Relaxed structures from a DFT study of these cases:
- bis(ethylcyclopentadienyl)ruthenium adsorbed on a full inhibitor layer of butanoic acid (bound by nPrCOOH + OH* → C4H7O2* + H2O; 3.4 per nm²) on amorphous SiO2 with 4.1 OH per nm²
- the reaction [C4H7O2]* + Ru(EtCp)2 → EtCp* + [C4H7O2]Ru(EtCp) (Ru(EtCp)2 = bis(ethylcyclopentadienyl)ruthenium) at a full inhibitor layer of butanoic acid (bound by nPrCOOH + OH* → C4H7O2* + H2O; 3.4 per nm²) on amorphous SiO2 with 4.1 OH per nm²
- the reaction O-H* + Ru(EtCp)2 → O-Ru(EtCp)* + EtCpH (Ru(EtCp)2 = bis(ethylcyclopentadienyl)ruthenium) at a full inhibitor layer of butanoic acid (bound by nPrCOOH + OH* → C4H7O2* + H2O; 3.4 per nm²) on amorphous SiO2 with 4.1 OH per nm²
- bis(ethylcyclopentadienyl)ruthenium adsorbed on a full inhibitor layer of butanoic acid (bound by nPrCOOH + OH* → C4H7O2* + H2O; 3.4 per nm²), less one molecule per cell, on amorphous SiO2 with 4.1 OH per nm²
- the reaction O-H* + Ru(EtCp)2 → O-Ru(EtCp)* + EtCpH (Ru(EtCp)2 = bis(ethylcyclopentadienyl)ruthenium) at a full inhibitor layer of butanoic acid (bound by nPrCOOH + OH* → C4H7O2* + H2O; 3.4 per nm²), less one molecule per cell, on amorphous SiO2 with 4.1 OH per nm²
- the reaction [C4H7O2]* + Ru(EtCp)2 → EtCp* + [C4H7O2]Ru(EtCp) (Ru(EtCp)2 = bis(ethylcyclopentadienyl)ruthenium) at a full inhibitor layer of butanoic acid (bound by nPrCOOH + OH* → C4H7O2* + H2O; 3.4 per nm²), less one molecule per cell, on amorphous SiO2 with 4.1 OH per nm²

They can include metastable forms and reference structures, such as a clean host or a free molecule. Learned potentials proposed many of the starting structures, and made any amorphous part.

A slab (C34H60O65RuSi29), relaxed in r2SCAN+rVV10 with the first 34 atoms held:
189
Lattice="12.0481 0 0 -0.1842 12.0409 0 0 0 30" pbc="T T F"
H 6.495 8.504 6
H 1.397 2.37 6.221
H 5.891 4.253 6.189
H 11.44 11.547 6.236
O 0.269 11.591 6.618
O 0.771 2.226 6.933
O 8.161 3.645 7.092
H 10.633 4.226 7.212
Si 6.606 3.958 7.436
Si 6.571 8.685 7.449
Si 0.771 0.764 7.654
O 7.192 10.182 7.744
H 2.94 4.14 7.884
Si 9.444 3.98 8.027
O 5.941 2.668 8.148
O 7.549 7.546 8.092
O 5.076 8.57 8.086
O 2.237 0.405 8.21
O 6.488 5.182 8.481
O 9.145 0.083 8.704
O 11.695 0.874 8.784
O 9.067 5.368 8.81
O 3.884 10.753 8.875
O 9.703 2.679 8.951
Si 7.654 6.183 8.968
Si 7.948 10.878 9.001
Si 3.326 0.06 9.346
Si 10.2 1.178 9.301
Si 4.285 9.267 9.312
O 8.806 9.659 9.647
O 2.968 8.441 9.835
O 6.863 11.426 10.101
O 5.329 9.28 10.562
O 2.308 11.819 10.685
Si 3.012 4.297 9.33
O 3.017 5.892 9.465
O 4.468 1.163 9.661
Si 5.358 2.514 9.657
O 4.376 3.742 9.991
O 1.797 3.602 10.153
O 7.307 6.468 10.514
Si 2.861 7.023 10.575
O 6.547 2.624 10.757
O 10.357 1.11 10.906
Si 9.187 9.478 11.219
O 1.42 6.794 11.29
O 10.667 10.029 11.493
O 11.739 3.289 11.579
O 4.138 7.034 11.586
Si 1.309 3.319 11.673
O 9.016 7.965 11.74
Si 7.106 11.494 11.712
O 9.039 3.178 11.772
Si 10.455 2.376 11.927
Si 4.985 8.394 11.923
O 7.954 0.873 12.045
Si 7.598 2.447 11.971
Si 7.678 7.07 11.96
Si 2.003 0.291 12.13
O 8.159 10.355 12.094
O 1.968 1.925 12.215
O 0.316 11.828 12.362
O 6.418 7.945 12.525
O 1.729 4.577 12.646
O 5.865 11.338 12.748
Si 1.2 6.119 12.751
Si 11.398 10.625 12.8
O 4 9.252 12.878
O 8.021 5.899 12.999
O 11.733 6.099 13.348
O 2.742 11.614 13.259
O 10.739 1.835 13.42
O 7.004 2.81 13.432
O 0.215 9.375 13.355
O 1.93 7.195 13.741
O 10.34 11.276 13.867
Si 3.36 10.277 13.957
Si 1.127 8.49 14.361
Si 5.905 11.376 14.393
Si 10.219 0.729 14.466
Si 8.529 5.647 14.508
O 9.116 4.156 14.596
H 3.677 2.079 14.719
O 8.683 1.097 14.797
Si 7.311 1.976 14.801
O 7.19 10.441 14.832
O 6.161 0.841 14.929
H 1.353 1.012 14.945
H 3.016 3.703 14.911
Si 11.302 6.481 14.879
O 9.716 6.702 14.913
O 2.263 9.509 14.882
O 4.537 10.742 14.943
H 0.658 2.608 15.039
H 9.613 3.92 15.417
O 7.214 6.037 15.43
O 0.05 7.818 15.384
C 3.384 2.83 15.457
H 9.479 9.667 15.647
C 1.09 1.808 15.654
H 4.856 6.985 15.664
O 11.79 5.259 15.85
O 10.959 0.789 15.91
H 8.35 8.379 15.862
H 4.28 3.124 16.006
O 7.119 2.982 16.056
C 7.518 10.258 16.143
C 8.672 9.325 16.304
C 2.325 2.284 16.403
H 4.612 5.407 16.389
C 0.01 1.272 16.547
C 4.754 6.466 16.621
O 10.504 3.694 16.778
C 7.281 6.07 16.787
H 2.626 6.844 16.824
C 11.31 4.584 16.925
H 2.728 1.461 17.002
O 6.896 10.791 17.028
H 2.032 3.051 17.127
H 7.756 0.84 17.392
C 6.913 2.759 17.402
O 8.283 5.728 17.371
C 6.041 6.618 17.427
C 3.552 7.006 17.384
H 4.387 11.702 17.441
H 6.237 7.683 17.618
H 3.643 8.079 17.577
O 0.062 1.222 17.744
C 9.139 9.155 17.741
H 10.881 10.451 17.705
H 9.746 8.248 17.8
H 1.735 11.189 17.752
H 8.858 2.113 17.865
C 7.833 1.745 18.003
O 6.067 3.394 17.965
H 9.39 11.286 18.111
H 0.935 4.838 18.159
C 11.898 4.998 18.226
C 9.936 10.351 18.244
C 3.929 11.152 18.248
H 11.786 6.085 18.297
H 0.562 8.456 18.305
H 5.958 6.143 18.406
H 3.446 6.505 18.351
H 8.268 8.988 18.38
C 2.535 10.868 18.406
H 11.351 3.203 19.242
H 4.097 2.724 19.349
H 10.167 10.251 19.305
C 4.624 10.562 19.35
C 11.286 4.28 19.416
C 0.648 8.274 19.38
C 7.535 1.414 19.458
H 1.468 2.078 19.539
H 10.221 4.524 19.455
H 1.381 7.477 19.525
H 5.69 10.599 19.51
H 6.471 1.176 19.551
C 2.36 10.1 19.607
H 8.081 0.5 19.709
H 11.728 7.92 19.744
H 0.288 10.3 20.004
Ru 3.386 0 20.1
H 11.801 0.312 20.1
C 3.628 2.162 20.143
C 1.07 9.546 20.114
H 7.401 3.451 20.2
C 3.659 9.913 20.182
C 2.238 1.834 20.257
C 7.928 2.523 20.425
H 9.001 2.718 20.366
H 0.982 4.394 20.702
C 11.969 4.653 20.723
H 11.366 1.787 20.945
H 11.886 5.723 20.924
C 11.604 0.731 21.088
H 3.864 9.375 21.096
H 1.161 9.341 21.185
C 4.3 1.595 21.271
H 10.717 0.246 21.5
C 2.043 1.068 21.455
H 5.355 1.669 21.484
H 7.703 2.245 21.457
H 11.52 4.122 21.563
C 0.748 0.566 22.02
C 3.329 0.918 22.07
H 0.682 11.555 22.297
H 3.525 0.386 22.989
H 0.549 1.1 22.958

A slab (C34H60O65RuSi29), relaxed in r2SCAN+rVV10 with the first 34 atoms held:
189
Lattice="12.0481 0 0 -0.1842 12.0409 0 0 0 30" pbc="T T F"
H 6.495 8.504 6
H 1.397 2.37 6.221
H 5.891 4.253 6.189
H 11.44 11.547 6.236
O 0.269 11.591 6.618
O 0.771 2.226 6.933
O 8.161 3.645 7.092
H 10.633 4.226 7.212
Si 6.606 3.958 7.436
Si 6.571 8.685 7.449
Si 0.771 0.764 7.654
O 7.192 10.182 7.744
H 2.94 4.14 7.884
Si 9.444 3.98 8.027
O 5.941 2.668 8.148
O 7.549 7.546 8.092
O 5.076 8.57 8.086
O 2.237 0.405 8.21
O 6.488 5.182 8.481
O 9.145 0.083 8.704
O 11.695 0.874 8.784
O 9.067 5.368 8.81
O 3.884 10.753 8.875
O 9.703 2.679 8.951
Si 7.654 6.183 8.968
Si 7.948 10.878 9.001
Si 3.326 0.06 9.346
Si 10.2 1.178 9.301
Si 4.285 9.267 9.312
O 8.806 9.659 9.647
O 2.968 8.441 9.835
O 6.863 11.426 10.101
O 5.329 9.28 10.562
O 2.308 11.819 10.685
Si 3.014 4.298 9.33
O 3.016 5.893 9.467
O 4.469 1.163 9.657
Si 5.356 2.513 9.656
O 4.38 3.745 9.989
O 1.802 3.599 10.15
O 7.313 6.454 10.518
Si 2.855 7.024 10.576
O 6.541 2.614 10.764
O 10.341 1.109 10.904
Si 9.177 9.482 11.226
O 1.41 6.792 11.284
O 10.646 10.036 11.528
O 11.732 3.291 11.552
O 4.13 7.037 11.59
Si 1.302 3.315 11.667
O 9.014 7.964 11.738
Si 7.096 11.501 11.711
O 9.034 3.189 11.752
Si 10.448 2.385 11.907
Si 4.99 8.39 11.926
Si 7.6 2.451 11.972
Si 7.688 7.056 11.961
Si 1.983 0.283 12.129
O 7.95 0.875 12.071
O 8.128 10.343 12.094
O 1.955 1.921 12.211
O 0.286 11.837 12.318
O 6.42 7.919 12.525
O 1.711 4.574 12.643
Si 1.178 6.115 12.742
O 5.838 11.364 12.728
Si 11.388 10.65 12.829
O 4.032 9.247 12.903
O 8.059 5.885 12.998
O 2.734 11.585 13.224
O 11.706 6.096 13.341
O 10.714 1.855 13.402
O 7.032 2.842 13.439
O 0.209 9.396 13.37
O 1.9 7.19 13.736
O 10.289 11.298 13.868
Si 3.347 10.276 13.957
Si 1.117 8.497 14.363
Si 5.871 11.417 14.368
Si 10.212 0.756 14.458
Si 8.521 5.633 14.52
O 9.093 4.138 14.688
Si 7.315 2.006 14.81
H 2.106 2.35 14.776
O 7.143 10.473 14.816
O 6.155 0.878 14.902
O 8.698 1.137 14.869
Si 11.298 6.48 14.875
O 2.29 9.464 14.887
O 4.511 10.79 14.942
O 9.709 6.672 14.958
O 0.683 11.9 15.266
H 3.657 2.85 15.443
O 7.169 6.025 15.387
H 4.703 6.571 15.43
O 0.029 7.824 15.382
H 9.304 9.387 15.397
H 9.573 3.974 15.538
C 2.606 2.688 15.686
O 11.834 5.269 15.842
O 11.064 0.985 15.859
H 8.05 8.289 15.859
C 0.322 0.652 15.999
H 2.177 3.658 15.957
O 7.053 2.978 16.085
C 7.524 10.267 16.104
C 8.565 9.199 16.181
H 4.527 5.052 16.294
C 4.58 6.136 16.425
H 2.974 0.745 16.537
H 2.43 6.383 16.471
C 7.112 5.982 16.742
C 2.464 1.671 16.811
O 10.478 3.897 16.964
C 11.42 4.654 16.971
O 7.026 10.861 17.028
C 1.006 1.344 17.138
C 3.303 6.658 17.066
H 11.02 10.129 17.102
H 3.32 7.746 17.162
C 5.8 6.462 17.283
H 8.021 0.952 17.387
H 0.426 2.225 17.417
C 6.786 2.649 17.396
O 8.061 5.629 17.401
H 5.891 7.554 17.393
H 4.399 11.188 17.394
C 9.212 9.023 17.542
H 1.743 10.724 17.535
H 9.704 8.047 17.562
H 2.959 2.036 17.714
O 5.79 3.069 17.914
H 1.209 4.478 17.938
C 10.222 10.121 17.851
H 9.749 11.107 17.857
H 0.965 0.655 17.992
C 7.857 1.818 18.034
H 8.781 2.407 17.983
H 3.17 6.242 18.07
C 3.895 10.577 18.125
C 0.237 4.937 18.159
H 0.438 6.014 18.179
C 2.489 10.345 18.216
H 5.702 6.055 18.291
H 8.435 8.996 18.311
H 10.68 9.967 18.828
H 9.712 5.275 19.22
C 4.53 9.842 19.169
C 2.261 9.474 19.325
H 11.392 3.401 19.361
H 5.594 9.828 19.356
H 6.56 0.893 19.464
C 7.546 1.365 19.452
C 11.705 4.444 19.476
H 8.263 0.58 19.715
H 4.511 1.948 19.744
H 1.302 9.097 19.653
H 1.824 1.766 19.8
C 10.53 5.294 19.942
C 3.524 9.155 19.924
H -0.164 11.484 19.981
H 10.838 6.334 20.078
Ru 3.184 11.308 20.059
H 6.91 3.285 20.237
H 0.452 4.451 20.227
H 11.652 1.099 20.426
C 3.929 1.348 20.428
C 2.505 1.242 20.454
C 7.622 2.494 20.472
H 8.622 2.936 20.482
H 3.777 7.181 20.655
C 11.757 0.081 20.81
H 10.142 4.938 20.898
C 3.74 8.203 21.057
H 10.588 11.796 21.149
H 5.9 8.35 21.239
C 2.125 0.347 21.505
C 4.441 0.519 21.473
H 7.407 2.134 21.48
H 5.483 0.378 21.716
H 2.868 8.239 21.716
C 0.732 0.012 21.937
C 5.008 8.47 21.857
C 3.148 11.946 22.135
H 5.007 9.489 22.247
H 0.549 11.051 22.376
H 0.435 0.698 22.74
H 5.094 7.777 22.695
H 3.202 11.269 22.975

A slab (C34H60O65RuSi29), relaxed in r2SCAN+rVV10 with the first 34 atoms held:
189
Lattice="12.0481 0 0 -0.1842 12.0409 0 0 0 30" pbc="T T F"
H 6.495 8.504 6
H 1.397 2.37 6.221
H 5.891 4.253 6.189
H 11.44 11.547 6.236
O 0.269 11.591 6.618
O 0.771 2.226 6.933
O 8.161 3.645 7.092
H 10.633 4.226 7.212
Si 6.606 3.958 7.436
Si 6.571 8.685 7.449
Si 0.771 0.764 7.654
O 7.192 10.182 7.744
H 2.94 4.14 7.884
Si 9.444 3.98 8.027
O 5.941 2.668 8.148
O 7.549 7.546 8.092
O 5.076 8.57 8.086
O 2.237 0.405 8.21
O 6.488 5.182 8.481
O 9.145 0.083 8.704
O 11.695 0.874 8.784
O 9.067 5.368 8.81
O 3.884 10.753 8.875
O 9.703 2.679 8.951
Si 7.654 6.183 8.968
Si 7.948 10.878 9.001
Si 3.326 0.06 9.346
Si 10.2 1.178 9.301
Si 4.285 9.267 9.312
O 8.806 9.659 9.647
O 2.968 8.441 9.835
O 6.863 11.426 10.101
O 5.329 9.28 10.562
O 2.308 11.819 10.685
Si 3.013 4.299 9.329
O 3.017 5.894 9.465
O 4.47 1.163 9.657
Si 5.357 2.514 9.658
O 4.379 3.745 9.989
O 1.8 3.602 10.152
O 7.314 6.455 10.517
Si 2.857 7.024 10.576
O 6.536 2.618 10.773
O 10.336 1.105 10.903
Si 9.178 9.482 11.225
O 1.412 6.793 11.283
O 11.729 3.288 11.549
O 10.646 10.04 11.52
O 4.133 7.035 11.588
Si 1.298 3.315 11.667
O 9.016 7.965 11.738
Si 7.093 11.496 11.712
O 9.032 3.185 11.756
Si 10.446 2.38 11.907
Si 4.992 8.39 11.926
Si 7.598 2.45 11.979
Si 7.691 7.056 11.96
Si 1.985 0.286 12.128
O 7.941 0.873 12.074
O 8.132 10.344 12.096
O 1.956 1.924 12.212
O 0.288 11.838 12.311
O 6.422 7.918 12.525
O 1.7 4.576 12.645
Si 1.172 6.118 12.74
O 5.839 11.346 12.732
Si 11.396 10.647 12.818
O 4.031 9.242 12.907
O 8.066 5.881 12.993
O 2.742 11.587 13.216
O 11.695 6.115 13.324
O 0.221 9.39 13.345
O 10.718 1.846 13.399
O 7.047 2.836 13.456
O 1.898 7.185 13.742
O 10.313 11.286 13.879
Si 3.345 10.277 13.955
Si 1.114 8.497 14.354
Si 5.871 11.399 14.373
Si 10.23 0.746 14.46
Si 8.52 5.624 14.517
O 9.114 4.137 14.693
Si 7.332 1.98 14.815
H 2.245 2.388 14.773
O 7.131 10.444 14.829
O 6.163 0.863 14.899
O 8.71 1.105 14.865
Si 11.287 6.494 14.86
O 2.277 9.475 14.881
O 4.505 10.784 14.948
O 9.696 6.677 14.957
O 0.733 11.993 15.238
O 7.144 5.95 15.368
O 0.015 7.839 15.369
H 9.246 9.299 15.407
H 3.733 2.94 15.54
H 9.589 3.984 15.546
H 4.953 7.262 15.626
C 2.671 2.751 15.711
O 11.834 5.275 15.812
O 11.08 1 15.859
H 2.195 3.71 15.94
C 0.353 0.718 15.983
H 7.98 8.253 15.965
O 7.104 2.922 16.118
C 7.51 10.255 16.121
C 8.527 9.166 16.22
H 2.999 0.812 16.584
H 2.902 6.29 16.605
C 7.039 5.825 16.718
C 4.875 7.173 16.713
C 2.484 1.742 16.836
H 5.115 5.029 16.797
H 2.897 8.039 16.905
O 10.491 3.954 17.003
C 11.435 4.709 16.971
H 11.009 10.122 17.03
O 7.028 10.881 17.032
C 1.017 1.427 17.124
C 3.412 7.105 17.128
H 5.338 8.067 17.145
C 5.622 5.921 17.182
H 8.169 0.929 17.445
H 0.433 2.314 17.373
C 6.814 2.522 17.409
O 8.012 5.649 17.412
H 4.431 11.28 17.479
H 9.695 8.062 17.613
C 9.211 9.042 17.569
H 1.765 10.849 17.558
H 2.955 2.107 17.751
C 10.236 10.143 17.805
H 9.769 11.132 17.793
O 5.755 2.808 17.889
H 1.243 4.588 17.914
H 0.946 0.755 17.99
H 8.818 2.442 18.028
C 7.936 1.791 18.077
C 0.267 5.04 18.136
H 0.451 6.12 18.118
H 3.318 6.931 18.203
C 3.899 10.693 18.21
H 5.623 5.847 18.27
C 2.489 10.479 18.268
H 8.455 9.052 18.359
H 10.726 10.022 18.772
H 9.742 5.342 19.214
C 4.498 9.967 19.282
H 11.478 3.523 19.399
C 2.22 9.628 19.384
H 6.653 0.848 19.508
C 7.624 1.351 19.499
C 11.762 4.577 19.476
H 5.556 9.937 19.494
H 1.249 9.262 19.687
H 8.365 0.6 19.79
H 1.804 1.922 19.801
H 4.497 2.082 19.79
C 10.566 5.407 19.926
H 10.844 6.46 20.026
C 3.463 9.304 20.021
H -0.172 11.568 19.989
Ru 3.146 11.459 20.119
H 6.907 3.267 20.224
H 0.516 4.634 20.217
H 11.616 1.197 20.345
C 2.47 1.403 20.473
C 3.895 1.502 20.475
C 7.644 2.507 20.49
H 8.626 2.986 20.504
C 11.72 0.199 20.779
H 3.666 7.338 20.793
H 10.198 5.07 20.896
H 10.545 11.92 21.105
C 3.637 8.368 21.175
H 5.794 8.48 21.405
C 2.065 0.523 21.528
C 4.382 0.685 21.541
H 7.424 2.167 21.504
H 5.417 0.55 21.812
H 2.751 8.43 21.813
C 0.664 0.194 21.935
C 4.891 8.628 22
C 3.258 0.086 22.188
H 4.9 9.655 22.37
H 0.478 11.253 22.418
H 0.336 0.91 22.698
H 4.944 7.95 22.853
H 3.106 11.465 23.041

A slab (C20H42O65Si29), relaxed in r2SCAN+rVV10 with the first 34 atoms held:
156
Lattice="12.0481 0 0 -0.1842 12.0409 0 0 0 30" pbc="T T F"
H 6.495 8.504 6
H 1.397 2.37 6.221
H 5.891 4.253 6.189
H 11.44 11.547 6.235
O 0.269 11.591 6.618
O 0.771 2.226 6.933
O 8.161 3.645 7.092
H 10.633 4.226 7.212
Si 6.606 3.958 7.436
Si 6.571 8.685 7.449
Si 0.771 0.764 7.654
O 7.192 10.182 7.744
H 2.94 4.14 7.884
Si 9.444 3.98 8.027
O 5.941 2.668 8.148
O 7.549 7.546 8.092
O 5.076 8.57 8.086
O 2.237 0.405 8.21
O 6.488 5.182 8.481
O 9.145 0.083 8.704
O 11.695 0.874 8.784
O 9.067 5.368 8.81
O 3.884 10.753 8.875
O 9.703 2.679 8.951
Si 7.654 6.183 8.968
Si 7.948 10.878 9.001
Si 3.326 0.06 9.346
Si 10.2 1.178 9.301
Si 4.285 9.267 9.312
O 8.806 9.659 9.647
O 2.968 8.441 9.835
O 6.863 11.426 10.101
O 5.329 9.28 10.562
O 2.308 11.819 10.685
Si 3.018 4.297 9.33
O 3.028 5.892 9.46
O 4.47 1.162 9.656
Si 5.358 2.511 9.656
O 4.383 3.743 9.99
O 1.807 3.6 10.155
O 7.308 6.455 10.515
Si 2.86 7.022 10.57
O 6.545 2.608 10.76
O 10.342 1.11 10.904
Si 9.175 9.481 11.227
O 1.411 6.786 11.267
O 10.64 10.041 11.536
O 11.736 3.29 11.551
O 4.132 7.036 11.588
O 9.034 3.189 11.75
Si 1.306 3.314 11.671
O 9.015 7.961 11.734
Si 7.093 11.498 11.713
Si 10.449 2.387 11.905
Si 4.991 8.389 11.926
Si 7.603 2.447 11.968
Si 7.688 7.054 11.957
Si 1.984 0.283 12.131
O 7.953 0.871 12.072
O 8.123 10.337 12.095
O 1.958 1.921 12.22
O 0.286 11.836 12.31
O 6.421 7.917 12.525
O 1.711 4.578 12.644
Si 1.177 6.119 12.728
O 5.84 11.361 12.739
Si 11.381 10.661 12.833
O 4.035 9.242 12.908
O 8.061 5.875 12.984
O 2.739 11.579 13.219
O 11.702 6.11 13.315
O 10.708 1.867 13.404
O 7.032 2.838 13.433
O 0.193 9.406 13.389
O 1.899 7.201 13.717
O 10.29 11.316 13.877
Si 3.35 10.274 13.96
Si 1.114 8.498 14.359
Si 5.872 11.41 14.382
Si 10.208 0.774 14.466
Si 8.518 5.652 14.512
O 9.086 4.159 14.713
Si 7.304 2.011 14.811
O 7.154 10.475 14.826
O 6.156 0.874 14.91
O 8.696 1.158 14.888
Si 11.292 6.481 14.85
O 9.706 6.7 14.928
O 2.284 9.468 14.887
H 2.462 2.169 15.012
O 4.512 10.78 14.953
O 0.713 12.027 15.218
O 7.163 6.07 15.361
H 4.711 6.685 15.381
O 0.04 7.806 15.381
H 9.365 9.505 15.448
H 9.546 4.003 15.572
O 11.784 5.227 15.784
O 11.053 1.001 15.873
H 8.179 8.326 15.883
C 0.316 0.689 16.01
C 2.786 2.517 15.996
H 3.862 2.686 15.952
O 7.01 3.02 16.049
C 7.517 10.268 16.119
H 2.308 3.484 16.181
H 4.557 5.147 16.213
C 8.623 9.268 16.215
C 4.59 6.228 16.366
H 2.435 6.417 16.4
C 7.111 6.071 16.715
H 2.924 0.549 16.857
O 10.461 3.957 17.05
C 11.395 4.72 16.979
C 3.296 6.706 17.006
O 6.957 10.812 17.039
C 2.444 1.504 17.082
H 3.283 7.794 17.111
C 0.941 1.284 17.237
C 5.796 6.557 17.24
H 10.992 10.353 17.204
H 5.892 7.647 17.349
C 6.757 2.806 17.381
O 8.065 5.748 17.381
H 0.407 2.204 17.485
H 7.504 0.865 17.601
H 9.81 8.198 17.622
C 9.248 9.135 17.592
H 8.718 2.123 17.743
O 5.849 3.391 17.902
H 1.184 4.612 17.945
C 10.166 10.305 17.92
H 9.626 11.255 17.879
H 2.845 1.84 18.042
C 7.7 1.85 18.042
H 0.459 6.188 18.003
H 3.169 6.271 18.001
H 0.729 0.583 18.054
C 0.229 5.124 18.118
H 5.686 6.148 18.245
H 8.457 9.051 18.341
H 10.594 10.207 18.92
H 9.733 5.653 19.148
H 11.38 3.771 19.517
C 11.708 4.814 19.493
C 7.555 1.803 19.556
H 6.504 1.645 19.807
H 8.102 0.93 19.923
H 7.542 3.948 19.869
C 10.555 5.741 19.859
H 10.889 6.782 19.868
H 9.134 3.21 20.004
C 8.075 3.066 20.227
H 0.466 4.908 20.225
H 10.164 5.509 20.85
H 7.961 3.016 21.311

A slab (C34H60O65RuSi29), relaxed in r2SCAN+rVV10 with the first 34 atoms held:
189
Lattice="12.0481 0 0 -0.1842 12.0409 0 0 0 30" pbc="T T F"
H 6.495 8.504 6
H 1.397 2.37 6.221
H 5.891 4.253 6.189
H 11.44 11.547 6.236
O 0.269 11.591 6.618
O 0.771 2.226 6.933
O 8.161 3.645 7.092
H 10.633 4.226 7.212
Si 6.606 3.958 7.436
Si 6.571 8.685 7.449
Si 0.771 0.764 7.654
O 7.192 10.182 7.744
H 2.94 4.14 7.884
Si 9.444 3.98 8.027
O 5.941 2.668 8.148
O 7.549 7.546 8.092
O 5.076 8.57 8.086
O 2.237 0.405 8.21
O 6.488 5.182 8.481
O 9.145 0.083 8.704
O 11.695 0.874 8.784
O 9.067 5.368 8.81
O 3.884 10.753 8.875
O 9.703 2.679 8.951
Si 7.654 6.183 8.968
Si 7.948 10.878 9.001
Si 3.326 0.06 9.346
Si 10.2 1.178 9.301
Si 4.285 9.267 9.312
O 8.806 9.659 9.647
O 2.968 8.441 9.835
O 6.863 11.426 10.101
O 5.329 9.28 10.562
O 2.308 11.819 10.685
Si 3.009 4.304 9.333
O 3.003 5.896 9.488
O 4.478 1.167 9.668
Si 5.369 2.522 9.682
O 4.377 3.749 9.988
O 1.795 3.607 10.157
O 7.33 6.448 10.526
Si 2.853 7.032 10.598
O 10.299 1.071 10.904
O 6.503 2.666 10.87
Si 9.215 9.464 11.202
O 1.406 6.802 11.31
O 10.719 9.974 11.391
O 11.719 3.229 11.539
O 4.134 7.039 11.606
Si 1.284 3.302 11.665
O 9.021 7.962 11.75
Si 7.118 11.46 11.709
O 9.045 3.155 11.82
Si 10.448 2.325 11.927
Si 4.951 8.426 11.932
Si 7.645 7.112 11.959
Si 2.007 0.306 12.127
O 7.867 0.868 12.088
Si 7.595 2.452 12.065
O 8.256 10.405 12.088
O 1.983 1.938 12.217
O 0.306 11.848 12.226
O 6.436 8.078 12.445
O 1.621 4.563 12.661
Si 1.087 6.1 12.739
Si 11.502 10.572 12.659
O 5.891 11.187 12.737
O 3.881 9.299 12.778
O 7.83 6.013 13.119
O 0.391 9.341 13.113
O 11.573 6.13 13.246
O 2.72 11.619 13.256
O 10.764 1.742 13.398
O 7.229 2.78 13.633
O 1.831 7.092 13.804
O 10.492 11.135 13.818
Si 3.293 10.26 13.934
H 4.622 3.911 14.324
Si 1.078 8.464 14.283
Si 10.33 0.574 14.401
Si 5.898 11.266 14.37
O 8.775 0.782 14.735
Si 7.929 6.181 14.742
O 5.001 7.777 14.732
Si 11.087 6.538 14.759
O 6.198 0.749 14.852
Si 7.47 1.743 14.869
O 2.206 9.464 14.873
O 7.191 10.364 14.887
O 4.501 10.698 14.914
O 9.508 6.627 14.981
O 1.114 0.398 15.227
O 11.87 7.923 15.185
O 10.322 3.768 15.334
C 4.318 4.056 15.35
O 7.164 7.564 15.284
H 3.86 6.233 15.432
O 7.318 4.994 15.55
C 5.872 7.802 15.569
H 9.705 10.138 15.641
O 11.041 0.653 15.905
C 3.955 5.29 15.945
O 11.712 5.452 15.853
H 8.842 8.705 16.038
C 0.306 0.405 16.122
C 11.158 4.24 16.064
C 7.67 10.436 16.151
H 4.628 2.036 16.268
O 7.575 2.349 16.384
C 4.344 3.07 16.382
C 8.979 9.74 16.353
H 3.479 8.015 16.836
Ru 5.762 4.603 16.876
C 5.613 8.057 17.026
H 4.147 9.619 16.971
O 7.052 10.998 17.026
H 0.635 3.18 17.055
C 11.698 3.594 17.304
C 3.734 5.061 17.35
H 11.545 9.297 17.339
H 2.044 10.808 17.339
H 2.736 0.432 17.385
C 4.236 8.605 17.36
H 6.409 8.673 17.445
H 11.039 2.757 17.536
H 5.732 7.061 17.49
C 0.612 0.159 17.57
C 7.343 1.684 17.57
C 3.915 3.667 17.614
H 9.309 0.932 17.707
H 8.196 4.175 17.709
H 8.084 6.949 17.77
H 10.557 7.937 17.819
C 9.479 9.821 17.785
C 1.857 11.762 17.84
O 6.236 1.426 17.944
H 11.759 11.463 17.941
C 10.739 8.998 18.012
H 9.657 10.868 18.044
H 0.375 1.08 18.116
H 3.437 5.814 18.064
C 7.53 4.858 18.214
C 8.592 1.437 18.363
H 0.662 5.185 18.35
C 11.827 4.556 18.489
H 10.969 5.236 18.496
H 8.688 9.488 18.463
H 2.599 2.395 18.588
H 9.033 2.418 18.578
C 8.021 6.234 18.6
C 3.548 2.889 18.836
C 3.964 8.597 18.858
H 4.264 2.076 18.976
C 6.46 4.514 19.049
H 9.043 6.153 18.997
H 11.096 9.099 19.04
H 2.934 8.889 19.07
H 6.177 3.504 19.317
H 4.133 7.607 19.291
C 2.116 11.642 19.335
H 4.62 9.296 19.382
H 7.702 11.742 19.38
H 3.157 11.39 19.538
C 8.331 0.662 19.646
H 6.996 8.792 19.645
C 7.07 6.664 19.684
H 2.077 0.54 19.85
H 0.637 3.059 19.81
C 11.889 3.807 19.811
H 1.488 10.868 19.784
C 6.189 5.673 19.913
H 10.188 11.99 19.905
H 10.948 3.285 20
H 2.74 4.561 19.979
C 3.357 3.672 20.128
H 7.579 1.196 20.234
C 7.142 7.983 20.372
H 9.313 8.158 20.398
C 9.592 0.462 20.475
H 4.306 3.985 20.553
H 0.021 4.483 20.649
H 5.393 5.725 20.644
H 10.007 1.415 20.811
H 2.857 3.049 20.872
H 6.316 8.062 21.083
C 8.474 8.209 21.093
H 9.203 11.903 21.364
H 8.496 9.191 21.568
H 8.631 7.451 21.864
